Relaxed structures: amorphous Al63La37 oxynitride with 32% N

A learned potential made each cell by melting and quenching, and DFT then relaxed it at 0 K.

A cell of the glass, with its volume free (Al28La16N18O39), relaxed in r2SCAN+rVV10:
101
Lattice="11.1938 0 0 0 11.1938 0 0 0 11.1938" pbc="T T T"
O 4.746 8.098 0.211
N 2.34 9.749 0.698
O 10.329 0.774 0.992
La 1.122 7.725 1.033
Al 11.17 4.356 1.149
Al 8.023 3.252 1.304
O 7.536 6.948 1.342
La 5.376 6.027 1.416
Al 3.783 8.961 1.467
Al 5.125 2.473 1.707
N 3.289 2.998 1.663
N 9.416 4.436 1.801
O 9.768 9.525 1.8
La 1.423 0.819 1.894
N 6.404 3.861 1.899
O 5.083 9.969 1.94
O 1.417 5.331 2.027
Al 9.28 0.029 2.272
O 0.329 2.971 2.255
O 8.502 1.92 2.432
Al 8.541 5.937 2.392
O 10.025 6.981 2.706
O 3.234 7.779 2.676
Al 2.793 4.308 2.824
O 7.631 10.702 2.816
Al 10.045 2.526 3.122
Al 5.877 10.929 3.077
N 5.413 1.459 3.226
Al 10.351 8.661 3.192
O 0.919 8.921 3.267
O 4.439 4.935 3.481
O 10.34 0.724 3.608
Al 6.156 4.283 3.688
La 0.051 5.286 4.008
N 7.459 5.686 3.974
O 2.13 0.747 4.063
Al 2.285 8.104 4.19
O 2.122 3.978 4.477
La 7.523 1.477 4.591
La 7.535 8.299 4.598
N 9.651 3.367 4.765
N 9.78 9.053 4.847
O 5.864 10.396 4.755
La 3.788 2.037 4.892
O 5.066 7.82 5.033
La 0.539 10.678 5.199
N 6.185 3.372 5.321
Al 8.572 4.881 5.259
N 1.292 6.99 5.335
O 2.869 9.351 5.41
Al 4.636 9.426 5.558
N 9.729 6.233 5.9
Al 10.733 7.757 5.859
La 5.442 5.939 6.166
Al 10.037 2.478 6.375
O 10.832 0.918 6.692
La 1.688 4.915 6.691
O 7.829 4.836 6.934
N 7.179 7.642 6.921
Al 6.894 3.247 7.039
N 8.336 2.051 7.067
O 3.608 1.138 7.173
O 11.133 8.814 7.211
O 5.181 9.868 7.202
Al 8.531 6.494 7.315
O 11.087 3.463 7.448
O 3.802 5.042 7.463
La 2.016 8.489 7.866
Al 4.751 0.17 8.103
Al 6.033 8.504 8.067
La 8.784 11.155 8.096
O 4.501 7.634 8.415
La 1.284 1.611 8.523
O 1.06 6.202 8.528
N 6.045 3.501 8.6
O 6.338 0.692 8.806
O 9.192 6.258 8.939
O 1.519 10.474 8.917
Al 4.494 4.35 9.006
La 9.205 3.749 9.12
O 10.207 1.446 9.363
O 6.917 8.959 9.489
N 2.857 3.678 9.645
Al 10.817 6.388 9.575
O 4.101 10.576 9.557
Al 6.371 2.246 9.87
Al 1.825 5.146 9.974
Al 4.229 7.103 10.053
O 5.007 5.554 10.28
Al 2.532 10.661 10.357
O 2.568 6.692 10.528
O 10.8 7.874 10.472
O 8.479 10.789 10.498
N 0.091 4.88 10.596
Al 9.32 1.105 10.846
O 2.186 1.187 10.75
N 8.052 2.476 10.793
Al 3.354 2.537 11.043
La 5.969 10.611 10.955
N 5.102 1.823 11.135
La 8.664 8.424 11.054

A cell of the glass, with its volume free (Al28La17N19O39), relaxed in r2SCAN+rVV10:
103
Lattice="11.2095 0 0 0 11.2095 0 0 0 11.2095" pbc="T T T"
O 4.541 4.478 0.282
O 7.486 11.161 0.348
O 7.851 5.765 0.356
N 3.924 7.087 0.441
O 10.207 8.251 0.668
Al 0.119 9.695 0.679
Al 1.709 3.595 0.95
Al 5.116 8.299 1.065
O 1.666 8.761 1.187
La 8.107 9.042 1.368
Al 3.808 5.599 1.508
N 10.126 10.871 1.536
O 0.333 2.62 1.613
O 7.982 3.083 1.746
La 5.593 3.073 1.92
N 4.338 9.758 1.863
N 2.111 5.093 2.031
Al 0.181 0.865 2.116
O 10.143 4.891 2.245
O 6.304 7.605 2.216
La 0.358 6.706 2.251
N 1.847 0.101 2.371
O 5.887 0.991 2.369
La 7.786 5.602 2.646
Al 2.621 9.603 2.551
La 8.207 1.019 2.776
O 3.023 2.822 2.795
N 4.948 5.265 2.985
Al 10.678 3.395 3.146
Al 5.27 10.789 3.074
Al 2.911 1.199 3.289
O 10.536 1.591 3.53
O 6.881 10.075 3.463
O 8.619 7.698 3.601
Al 2.535 4.366 3.803
La 4.928 7.486 4.145
N 2.865 8.921 4.282
N 4.135 0.464 4.445
O 0.79 3.874 4.36
N 6.355 3.085 4.51
O 9.382 3.682 4.534
O 0.451 7.411 4.503
Al 7.796 9.004 4.484
Al 5.296 4.559 4.669
O 2.762 5.929 4.797
O 3.814 3.55 5.244
Al 2.054 7.51 5.193
O 8.26 1.209 5.319
Al 4.985 2.017 5.334
Al 7.947 2.956 5.426
O 9.052 9.806 5.38
Al 3.081 10.392 5.417
La 10.59 0.391 5.55
Al 10.789 3.888 5.699
O 6.692 8.485 5.739
N 5.589 5.923 5.833
La 9.851 7.506 5.941
O 1.536 10.95 6.044
O 10.344 5.32 6.505
O 10.828 2.561 6.86
Al 6.525 7.093 6.926
O 2.668 7.659 6.914
N 5.475 1.474 7.008
O 3.921 10.064 7
La 3.619 5.212 7.138
La 7.424 10.901 7.058
N 8.087 3.473 7.239
O 9.627 0.392 7.707
Al 9.01 5.072 7.713
N 8.106 6.649 7.677
O 10.685 8.48 7.821
Al 4.41 0.331 7.991
Al 3.862 8.522 7.961
Al 9.192 2.157 8.069
Al 6.434 2.762 8.09
La 1.176 9.859 8.23
N 5.441 7.736 8.34
O 1.725 4.68 8.374
O 2.858 0.814 8.706
N 5.131 3.942 8.827
La 1.168 2.493 8.898
O 7.949 9.509 9.046
N 7.553 1.592 9.11
N 10.019 5.284 9.269
Al 6.235 9.134 9.4
N 5.35 10.731 9.367
La 9.471 7.548 9.536
O 2.996 8.897 9.523
O 10.203 2.242 9.58
Al 0.63 5.441 9.551
La 5.952 5.977 10.148
La 9.427 0.081 10.161
O 1.074 6.986 10.241
Al 6.437 0.727 10.312
Al 4.299 3.188 10.291
N 0.664 10.618 10.375
O 2.685 2.6 10.944
O 0.702 4.257 10.852
Al 2.452 7.834 10.878
La 3.188 0.04 10.959
O 5.166 1.793 10.956
O 6.361 8.414 10.994
La 9.513 3.91 11.18

A cell of the glass, with its volume free (Al28La16N18O39), relaxed in r2SCAN+rVV10:
101
Lattice="11.0893 0 0 0 11.0893 0 0 0 11.0893" pbc="T T T"
La 3.573 1.241 0.094
O 1.936 5.547 0.08
O 2.337 8.417 0.065
Al 6.567 2.961 0.211
N 6.647 4.92 0.371
Al 4.854 5.393 0.355
O 7.295 9.606 0.562
O 1.933 2.901 0.829
La 0.46 9.827 0.948
O 8.213 2.781 1.128
O 10.603 1.418 1.303
N 5.52 1.857 1.262
O 10.411 7.737 1.314
Al 3.359 7.851 1.404
La 6.961 7.358 1.475
O 4.59 9.19 1.639
O 2.148 0.323 1.788
Al 1.12 1.803 1.949
O 4.324 6.288 1.879
Al 9.257 1.861 2.328
Al 7.912 4.191 2.336
La 2.137 4.985 2.291
O 8.516 5.833 2.255
La 6.395 10.928 2.298
O 11.028 5.104 2.518
Al 10.071 6.55 2.557
Al 5.227 2.661 2.88
N 2.127 7.877 2.937
O 8.507 0.5 3.21
O 3.849 3.723 3.17
O 9.101 3.228 3.441
N 6.495 3.879 3.417
N 11.075 10.23 3.588
N 1.032 2.322 3.7
O 6.781 7.499 3.726
Al 0.517 8.506 3.811
La 3.336 9.991 3.865
N 4.884 1.237 4.047
O 10.38 7.264 4.125
La 5.203 5.689 4.212
Al 9.422 10.603 4.433
Al 0.64 0.672 4.492
O 6.06 10.042 4.515
Al 2.39 7.13 4.734
La 10.835 4.153 4.754
La 3.045 2.639 5.02
Al 7.01 8.634 5.035
N 2.301 5.353 5.11
O 3.959 7.786 5.104
O 2.117 0.394 5.402
O 10.215 0.86 5.42
La 7.34 2.827 5.416
O 1.325 8.366 5.437
Al 5.398 0.3 5.553
N 8.538 9.459 5.587
O 6.127 4.753 6.188
O 4.302 10.154 6.27
O 6.168 7.778 6.429
N 9.378 3.397 6.62
La 10.452 7.837 6.664
Al 4.48 8.446 6.652
N 5.575 1.515 6.934
O 1.599 3.302 6.866
Al 1.854 5.105 6.922
O 8.538 6.252 6.878
Al 9.803 1.653 6.955
O 0.096 5.535 7.083
Al 6.791 6.196 7.065
O 8.215 0.913 7.265
Al 8.395 10.223 7.295
Al 9.513 4.927 7.6
La 2.906 0.206 7.779
O 10.052 9.831 7.774
O 3.132 5.339 8.152
La 5.086 3.529 8.34
N 3.705 8.247 8.318
N 10.91 1.388 8.4
Al 1.074 2.696 8.437
Al 6.531 0.801 8.508
N 6.015 5.884 8.672
N 7.262 10.061 8.775
Al 4.253 6.537 8.874
O 0.667 7.654 8.878
Al 10.939 10.709 9.003
O 2.685 2.401 9.183
O 4.778 0.22 9.366
N 9.052 4.925 9.393
Al 2.081 8.58 9.375
N 1.594 10.361 9.426
N 6.854 2.337 9.585
O 0.614 3.909 9.609
Al 7.464 5.767 9.877
La 9.32 2.661 9.96
La 5.341 9.206 10.028
Al 8.311 9.344 10.184
O 8.015 7.509 10.272
Al 2.238 3.944 10.444
La 10.935 6.246 10.428
O 9.865 10.191 10.381
O 4.551 6.937 10.615
O 4.061 4.025 10.664

A cell of the glass, with its volume free (Al28La16N18O39), relaxed in r2SCAN+rVV10:
101
Lattice="11.1778 0 0 0 11.1778 0 0 0 11.1778" pbc="T T T"
N 0.638 6.613 0.009
Al 8.931 8.591 0.047
O 7.42 9.581 0.124
Al 5.056 1.335 0.244
O 7.569 3.5 0.506
N 10.353 9.706 0.539
O 5.017 10.735 0.657
O 2.387 10.888 0.838
Al 8.372 5.457 0.881
Al 8.2 1.902 1.016
O 3.773 8.296 1.082
O 6.635 5.811 1.263
O 8.843 7.266 1.256
Al 2.93 3.631 1.43
Al 6.654 10.467 1.441
O 4.307 2.414 1.478
O 6.726 1.109 1.62
Al 3.666 9.989 1.659
La 0.296 5.165 1.884
O 3.879 5.084 2.013
La 0.298 0.57 2.133
N 9.444 1.86 2.302
O 9.114 4.899 2.372
O 1.358 8.793 2.432
La 5.911 3.867 2.462
N 1.643 3.098 2.579
La 6.993 7.349 3.149
La 10.396 8.386 3.111
N 6.805 9.744 3.066
Al 9.177 3.393 3.19
La 2.968 7.566 3.491
N 3.763 10.204 3.457
O 0.909 6.399 3.884
La 7.993 0.537 4.049
La 3.569 1.314 3.989
N 10.037 10.465 4.056
Al 0.979 2.979 4.241
O 10.547 3.68 4.341
Al 5.376 9.79 4.303
N 7.867 3.123 4.434
O 0.983 1.207 4.488
O 5.096 2.938 4.509
O 8.748 7.091 4.513
O 6.258 5.512 4.832
N 5.195 8.061 4.903
O 5.709 0.074 5.328
Al 10.841 0.335 5.298
Al 6.42 3.816 5.317
Al 9.342 3.188 5.613
O 1.735 3.582 5.689
O 9.625 1.48 5.904
Al 5.839 6.788 6.018
Al 8.856 6.401 6.113
La 0.718 5.769 6.277
O 3.14 1.046 6.389
O 2.331 7.432 6.591
N 9.24 4.654 6.693
O 10.239 7.376 6.686
O 0.239 10.552 6.671
La 2.549 9.887 6.809
Al 2.23 2.5 6.998
N 6.311 3.583 7.11
O 7.409 7.013 7.087
La 5.359 1.368 7.243
O 4.789 6.078 7.298
La 9.265 9.31 7.465
Al 7.942 4.068 7.803
Al 3.561 7.227 7.849
O 0.786 1.973 7.892
N 3.445 3.357 7.981
Al 4.917 4.428 8.024
O 4.198 8.858 8.035
Al 0.362 0.272 8.252
O 7.069 10.927 8.259
N 9.808 11.159 8.812
O 8.251 2.654 8.864
O 0.321 5.354 8.861
Al 7.545 6.799 8.945
N 1.778 10.528 9.052
Al 8.12 0.865 9.19
O 7.564 5.059 9.212
O 2.929 6.662 9.381
N 9.105 7.653 9.547
La 5.633 9.642 9.645
La 10.712 3.042 9.674
O 6.124 7.462 9.699
Al 3.501 3.247 9.798
N 5.125 4.18 9.912
Al 1.673 5.604 10.036
Al 10.377 6.33 10.002
O 6.268 1.606 10.102
Al 6.8 3.433 10.055
O 3.601 1.491 10.277
Al 2.076 0.551 10.452
Al 10.223 11.162 10.621
N 0.409 1.252 10.847
O 8.762 0.996 10.853
N 2.278 4.112 10.912
O 9.682 4.977 10.929
La 1.394 8.767 11.111
La 4.652 6.237 11.164

A cell of the glass, with its volume free (Al28La17N19O39), relaxed in r2SCAN+rVV10:
103
Lattice="11.2739 0 0 0 11.2739 0 0 0 11.2739" pbc="T T T"
Al 2.893 5.937 0.272
Al 3.823 3.187 0.433
N 5.231 8.982 0.446
Al 4.371 10.676 0.361
N 1.026 5.6 0.49
O 8.909 8.498 0.547
Al 0.716 3.792 0.849
La 9.502 1.545 0.867
O 2.275 3.053 1.301
N 4.388 6.227 1.344
N 9.07 5.602 1.493
O 2.365 8.284 1.618
La 7.337 9.657 1.616
N 5.174 3.303 1.661
La 10.632 7.463 1.694
Al 4.208 8.004 1.659
N 4.546 0.344 1.881
N 7.525 0.891 2.003
La 6.785 5.707 2.041
Al 5.868 1.648 2.093
La 2.108 0.796 2.447
N 10.933 3.392 2.365
Al 9.775 4.692 2.877
O 10.828 0.674 3.014
O 6.921 7.755 3.271
Al 2.271 8.643 3.382
N 4.099 8.856 3.386
Al 4.939 3.646 3.453
O 1.257 10.064 3.517
O 8.902 10.271 3.466
Al 4.577 10.7 3.485
La 1.734 4.88 3.605
Al 7.713 0.304 3.757
Al 11.009 2.229 3.827
O 10.493 8.479 3.906
Al 10.736 10.334 3.938
O 5.862 2.196 3.974
O 1.499 2.403 3.966
O 10.77 5.786 3.957
O 8.725 3.932 4.058
O 6.197 4.719 4.098
O 1.675 7.208 4.193
Al 5.661 8.52 4.243
N 6.26 10.333 4.173
O 3.619 0.49 4.535
O 3.706 4.079 4.64
Al 7.337 3.085 4.751
Al 0.037 7.334 4.965
N 7.924 1.338 5.24
La 8.45 8.833 5.311
O 10.548 2.257 5.574
N 10.362 10.591 5.786
O 5.687 7.766 5.877
La 2.378 2.328 6.029
O 0.994 4.605 6.039
La 5.644 0.58 6.067
Al 9.454 0.884 6.106
La 9.822 4.556 6.174
O 9.922 7.003 6.231
La 5.244 5.253 6.258
O 7.182 3.809 6.411
O 0.688 8.408 6.433
Al 0.532 10.292 6.905
O 4.238 10.042 7.147
N 7.184 10.003 7.054
O 1.247 0.702 7.156
Al 5.699 9.007 7.184
O 3.209 5.878 7.312
O 4.287 2.035 7.581
Al 1.623 5.107 7.629
Al 10.765 7.676 7.692
O 9.033 0.703 7.941
La 2.757 8.103 7.877
O 9.507 3.57 8.249
O 2.111 3.521 8.321
Al 8.431 10.267 8.338
La 7.298 2.699 8.55
N 0.424 6.282 8.523
O 5.357 4.269 8.592
N 1.212 9.828 8.605
O 5.333 8.246 8.74
N 9.691 8.867 8.707
La 3.097 0.228 8.885
La 11.036 1.857 8.858
Al 3.811 3.36 8.988
Al 11.056 9.736 9.793
O 7.549 9.748 9.91
La 5.387 6.223 10.02
N 7.694 6.549 10.024
Al 5.825 9.4 10.005
O 5.077 10.975 10.007
Al 8.532 8.18 10.106
Al 0.942 6.792 10.227
O 3.793 2.107 10.291
N 2.768 7.353 10.253
O 10.517 0.081 10.407
La 9.394 4.935 10.437
O 8.175 2.924 10.605
O 3.587 4.568 10.558
O 11.099 3 10.836
N 0.282 8.402 10.956
Al 2.05 8.828 11.222
O 2.64 10.511 11.252

A cell of the glass, with its volume free (Al28La16N18O39), relaxed in r2SCAN+rVV10:
101
Lattice="11.1892 0 0 0 11.1892 0 0 0 11.1892" pbc="T T T"
O 8.137 3.019 0.128
N 2.683 4.409 0.143
O 1.014 1.891 0.154
La 0.149 6.507 0.181
O 8.479 5.662 0.257
N 6.979 8.548 0.285
N 3.868 7.143 0.695
La 6.894 11.101 0.766
Al 4.148 3.425 0.864
Al 5.693 7.317 1.048
N 3.685 1.677 1.114
Al 8.706 8.579 1.06
O 9.168 10.28 1.202
Al 3.096 5.69 1.608
La 2.97 9.326 1.586
Al 1.881 1.669 1.692
O 0.522 8.525 1.681
N 10.297 4.412 1.887
Al 8.902 5.57 1.982
O 9.178 7.333 2.247
N 5.068 10.393 2.207
Al 4.679 0.963 2.421
La 8.825 2.625 2.405
N 4.347 4.447 2.461
N 1.526 5.983 2.517
O 1.292 0.259 2.591
O 6.451 1.577 2.573
N 6.025 7.055 2.837
Al 0.61 4.427 2.86
N 1.799 3.006 2.988
N 7.748 4.757 3.226
Al 5.882 5.281 3.178
Al 0.974 7.555 3.161
La 10.557 10.108 3.201
O 9.738 1.088 3.821
Al 3.427 3.4 3.782
O 2.163 8.71 3.795
La 6.063 9.065 4.036
O 4.391 1.855 4.072
Al 6.181 1.626 4.336
O 8.41 9.535 4.309
O 11.017 7.785 4.521
La 0.708 1.642 4.676
O 0.053 4.388 4.656
La 8.68 7.022 4.69
O 5.68 4.652 4.883
Al 7.397 4.184 5.013
O 7.481 2.445 5.116
O 6.247 0.135 5.227
Al 2.549 8.27 5.44
O 2.455 6.501 5.516
O 2.672 3.73 5.641
Al 1.455 5.098 5.614
O 4.219 8.775 5.606
N 10.934 10.528 5.706
La 8.662 0.099 5.89
N 6.872 7.426 6.141
Al 11.029 8.715 6.075
Al 10.165 4.117 6.176
N 8.51 4.858 6.312
La 4.848 6.37 6.318
La 4.185 11.065 6.331
N 2.137 0.948 6.458
O 10.518 2.436 6.635
O 9.588 8.118 6.804
O 0.247 5.1 6.943
N 1.544 8.846 6.925
Al 1.063 10.731 6.999
Al 2.716 2.573 7.129
Al 7.952 8.252 7.361
O 4.351 2.2 7.738
Al 7.55 5.446 7.823
O 7.416 9.873 7.786
O 5.826 4.963 7.954
Al 11.143 1.903 8.262
O 0.437 0.185 8.538
Al 0.845 4.76 8.531
O 3.946 7.691 8.478
Al 2.116 7.836 8.452
O 3.916 10.5 8.469
N 1.573 2.991 8.602
O 2.012 6.035 8.628
O 7.766 7.051 8.708
La 6.363 2.428 8.767
O 9.67 2.027 9.207
O 7.966 4.341 9.232
La 5.601 9.257 9.158
La 4.11 5.678 9.797
O 1.043 8.217 9.803
La 3.162 0.94 9.904
O 5.874 0.518 9.999
N 10.984 4.496 10.018
Al 9.407 3.519 10.072
Al 7.877 7.109 10.478
La 0.005 10.078 10.543
Al 1.253 3.455 10.62
O 5.504 3.61 10.811
O 6.251 6.136 10.84
O 9.505 8.004 10.76
Al 7.115 4.514 10.919
O 2.189 10.474 10.981
